Relaxed structures: P63/mmc Mg(10-11) on P63mc Ru7B3(10-10)

4 cells of Mg(10-11) on 2 of Ru7B3(10-10), with [01-1-1] along [1-210]; the film is strained by −0.7% and −4.9% in the plane and +2.0% along its normal. The learned potential PET-MAD placed the film on the substrate, for up to three pairs of terminations. DFT then relaxed up to 6 Å on each side of the interface, with the rest of the substrate held and the rest of the film rigid, and the same atoms of each slab alone.

The strained slab of P63/mmc Mg(10-11) alone (Mg40), relaxed in r2SCAN+rVV10:
40
Lattice="0 7.4536 0 -9.3991 0 0 0 0 24" pbc="T T F"
Mg -0.478 0.439 6.971
Mg -2.829 2.3 6.968
Mg -5.177 4.165 6.97
Mg -7.529 6.027 6.969
Mg -7.012 1.629 7.238
Mg -9.364 3.491 7.239
Mg -2.313 5.356 7.238
Mg -4.664 7.218 7.239
Mg -2.442 0.277 9.366
Mg -4.793 2.14 9.366
Mg -7.142 4.004 9.366
Mg -0.093 5.867 9.367
Mg -8.973 1.515 9.731
Mg -1.925 3.377 9.729
Mg -4.274 5.242 9.73
Mg -6.624 7.105 9.729
Mg -4.39 0.153 11.828
Mg -6.739 2.017 11.828
Mg -9.089 3.88 11.828
Mg -2.04 5.744 11.828
Mg -1.545 1.402 12.177
Mg -3.895 3.265 12.177
Mg -6.245 5.129 12.177
Mg -8.595 6.992 12.177
Mg -6.358 0.05 14.298
Mg -8.708 1.914 14.298
Mg -1.659 3.777 14.298
Mg -4.009 5.641 14.298
Mg -3.499 1.294 14.648
Mg -5.849 3.157 14.648
Mg -8.199 5.02 14.648
Mg -1.15 6.884 14.648
Mg -1.283 1.809 16.806
Mg -3.633 3.672 16.806
Mg -5.983 5.536 16.806
Mg -8.332 7.399 16.806
Mg -5.461 1.146 17.093
Mg -7.811 3.01 17.093
Mg -0.762 4.873 17.093
Mg -3.111 6.736 17.093

The interface (B24Mg40Ru56), relaxed in r2SCAN+rVV10:
120
Lattice="0 7.4536 0 -9.3991 0 0 0 0 38.4" pbc="T T F"
Ru -7.477 3.712 7.252
Ru -2.777 3.712 7.252
Ru -5.063 3.729 7.976
Ru -0.363 3.729 7.976
Ru -6.316 1.491 8.384
Ru -1.617 1.491 8.384
B -8.386 2.025 8.391
B -3.686 2.025 8.391
B -8.385 5.42 8.389
B -3.686 5.42 8.389
Ru -6.323 5.961 8.383
Ru -1.623 5.961 8.383
Ru -8.567 7.453 9.073
Ru -3.868 7.453 9.073
Ru -7.069 3.727 9.712
Ru -2.37 3.727 9.712
B -5.876 7.449 9.83
B -1.176 7.449 9.83
Ru -9.398 2.327 10.317
Ru -4.699 2.327 10.317
Ru -9.398 5.122 10.316
Ru -4.699 5.122 10.316
Ru -7.071 1.396 10.932
Ru -2.371 1.396 10.932
Ru -7.073 6.054 10.935
Ru -2.373 6.054 10.935
B -8.198 3.728 11.466
B -3.499 3.728 11.466
Ru -9.37 0 11.67
Ru -4.671 0 11.67
Ru -6.177 3.726 12.298
Ru -1.477 3.726 12.298
B -5.805 1.607 12.629
B -1.105 1.607 12.629
B -5.805 5.847 12.629
B -1.105 5.847 12.629
Ru -8.569 2.366 13.067
Ru -3.87 2.366 13.067
Ru -8.569 5.087 13.067
Ru -3.87 5.087 13.067
Ru -7.044 0 13.297
Ru -2.345 0 13.297
Ru -4.689 -0.001 14.402
Ru -0.001 7.449 14.405
Ru -6.241 2.379 14.617
Ru -6.237 5.078 14.617
Ru -1.503 2.354 14.653
Ru -1.508 5.098 14.653
B -8.163 1.613 15.078
B -3.437 1.598 15.082
B -8.171 5.835 15.088
B -3.446 5.855 15.082
Ru -8.575 3.725 15.43
Ru -3.849 3.729 15.4
Ru -2.35 7.448 16.03
Ru -7.056 7.452 15.994
B -5.791 3.723 16.295
B -1.198 3.726 16.335
Ru -4.723 1.403 16.744
Ru -0.044 1.356 16.8
Ru -4.719 6.054 16.762
Ru -0.048 6.096 16.812
Ru -7.079 2.31 17.262
Ru -7.081 5.137 17.253
Ru -2.411 2.305 17.389
Ru -2.408 5.145 17.396
B -8.159 0.012 17.903
B -3.512 0 17.963
Ru -9.369 3.728 18.096
Ru -4.84 3.73 18.148
Ru -6.159 0.003 18.562
B -0.857 1.954 18.716
B -0.887 5.472 18.767
Ru -1.61 7.452 18.983
B -6.122 2.185 19.106
B -6.091 5.274 19.075
Ru -8.371 1.447 19.441
Ru -4.102 1.496 19.361
Ru -8.38 6.013 19.399
Ru -4.068 5.971 19.392
Mg -7.909 3.761 20.578
Mg -1.432 2.201 20.915
Mg -4.218 3.694 20.917
Mg -1.614 5.334 21.003
Mg -6.149 6.079 21.245
Mg -6.239 1.446 21.346
Mg -3.366 0.14 21.39
Mg -8.934 7.375 21.549
Mg -8.601 2.158 23.46
Mg -6.241 3.933 23.536
Mg -3.902 5.749 23.55
Mg -1.556 0.226 23.719
Mg -2.03 3.366 23.766
Mg -9.064 5.206 23.756
Mg -4.373 1.507 23.89
Mg -6.728 7.125 23.968
Mg -8.948 0.119 26.009
Mg -6.598 1.982 26.009
Mg -4.248 3.846 26.009
Mg -1.899 5.709 26.009
Mg -2.393 1.368 26.358
Mg -0.043 3.231 26.358
Mg -7.093 5.094 26.358
Mg -4.743 6.958 26.358
Mg -6.979 0.016 28.479
Mg -4.629 1.879 28.479
Mg -2.28 3.743 28.479
Mg -9.329 5.606 28.479
Mg -0.439 1.259 28.829
Mg -7.488 3.123 28.829
Mg -5.138 4.986 28.829
Mg -2.789 6.85 28.829
Mg -2.655 1.775 30.987
Mg -0.305 3.638 30.987
Mg -7.355 5.502 30.987
Mg -5.005 7.365 30.987
Mg -7.876 1.112 31.274
Mg -5.527 2.975 31.274
Mg -3.177 4.839 31.274
Mg -0.827 6.702 31.274

The interface (B24Mg40Ru56), relaxed in r2SCAN+rVV10:
120
Lattice="0 7.4536 0 -9.3991 0 0 0 0 38.4" pbc="T T F"
Ru -6.218 1.348 7.521
Ru -1.518 1.348 7.521
Ru -6.221 6.097 7.52
Ru -1.521 6.097 7.52
B -8.161 2.057 7.814
B -3.461 2.057 7.814
B -8.163 5.39 7.807
B -3.464 5.39 7.807
Ru -8.485 7.45 8.115
Ru -3.785 7.45 8.115
Ru -7.115 3.725 8.629
Ru -2.415 3.725 8.629
B -5.793 7.449 8.972
B -1.093 7.449 8.972
Ru -4.752 2.34 9.438
Ru -0.052 2.34 9.438
Ru -4.752 5.108 9.437
Ru -0.052 5.108 9.437
Ru -7.082 1.415 10
Ru -2.382 1.415 10
Ru -7.084 6.034 10.001
Ru -2.384 6.034 10.001
B -8.153 3.726 10.463
B -3.454 3.726 10.463
Ru -9.379 0 10.795
Ru -4.679 0 10.795
Ru -6.213 3.725 11.355
Ru -1.513 3.725 11.355
B -5.8 1.609 11.706
B -1.1 1.609 11.706
B -5.8 5.843 11.705
B -1.101 5.843 11.705
Ru -8.56 2.356 12.126
Ru -3.86 2.356 12.126
Ru -8.559 5.098 12.124
Ru -3.859 5.098 12.124
Ru -7.044 0 12.359
Ru -2.345 0 12.359
Ru -9.394 0 13.47
Ru -4.694 0 13.47
Ru -6.219 2.366 13.7
Ru -1.52 2.366 13.7
Ru -6.219 5.087 13.7
Ru -1.52 5.087 13.7
B -8.158 1.611 14.135
B -3.465 5.84 14.148
B -8.118 5.874 14.127
B -3.464 1.607 14.161
Ru -8.545 3.747 14.443
Ru -3.861 3.725 14.456
Ru -2.362 7.437 15.04
Ru -7.043 0.018 15.101
B -5.79 3.706 15.35
B -1.053 3.708 15.363
Ru -0.043 1.449 15.83
Ru -4.739 6.072 15.842
Ru -0.006 6.06 15.787
Ru -4.777 1.403 15.851
Ru -2.398 2.339 16.388
Ru -7.108 2.37 16.42
Ru -7.066 5.132 16.389
Ru -2.37 5.101 16.372
B -3.549 0.039 16.964
B -8.204 0.155 16.981
Ru -0.125 3.725 17.296
Ru -4.763 3.791 17.252
Ru -1.485 7.452 17.529
Ru -6.197 7.41 17.828
B -5.836 2.135 18.149
B -1.328 5.436 18.328
Ru -8.566 6.008 18.279
B -1.281 1.998 18.407
Ru -3.773 5.973 18.408
Ru -3.91 1.434 18.513
B -5.924 5.395 18.545
Ru -8.706 1.453 18.643
Ru -7.274 3.738 18.606
Ru -2.538 3.635 18.652
Ru -4.879 3.911 19.861
Ru -0.232 4.308 19.872
Mg -1.583 7.202 20.078
Mg -6.339 1.706 20.444
Mg -4.932 6.608 20.697
Mg -8.212 6.971 20.686
Mg -3.259 2.01 20.971
Mg -2.6 4.755 21.073
Mg -0.041 2.159 21.242
Mg -7.182 4.375 21.163
Mg -0.069 4.913 22.794
Mg -4.928 4.08 22.94
Mg -6.904 6.611 23.342
Mg -4.637 1.044 23.378
Mg -2.163 2.9 23.511
Mg -0.388 0.402 23.605
Mg -7.443 2.365 23.618
Mg -2.801 6.132 23.683
Mg -2.593 0.933 25.728
Mg -0.243 2.797 25.728
Mg -7.293 4.66 25.728
Mg -4.943 6.523 25.728
Mg -7.787 0.318 26.077
Mg -5.437 2.182 26.077
Mg -3.088 4.045 26.077
Mg -0.738 5.909 26.077
Mg -0.624 0.83 28.198
Mg -7.674 2.694 28.198
Mg -5.324 4.557 28.198
Mg -2.974 6.42 28.198
Mg -5.833 0.21 28.548
Mg -3.483 2.073 28.548
Mg -1.134 3.937 28.548
Mg -8.183 5.8 28.548
Mg -8.049 0.726 30.706
Mg -5.7 2.589 30.706
Mg -3.35 4.452 30.706
Mg -1 6.316 30.706
Mg -3.871 0.062 30.993
Mg -1.522 1.926 30.993
Mg -8.571 3.789 30.993
Mg -6.221 5.653 30.993
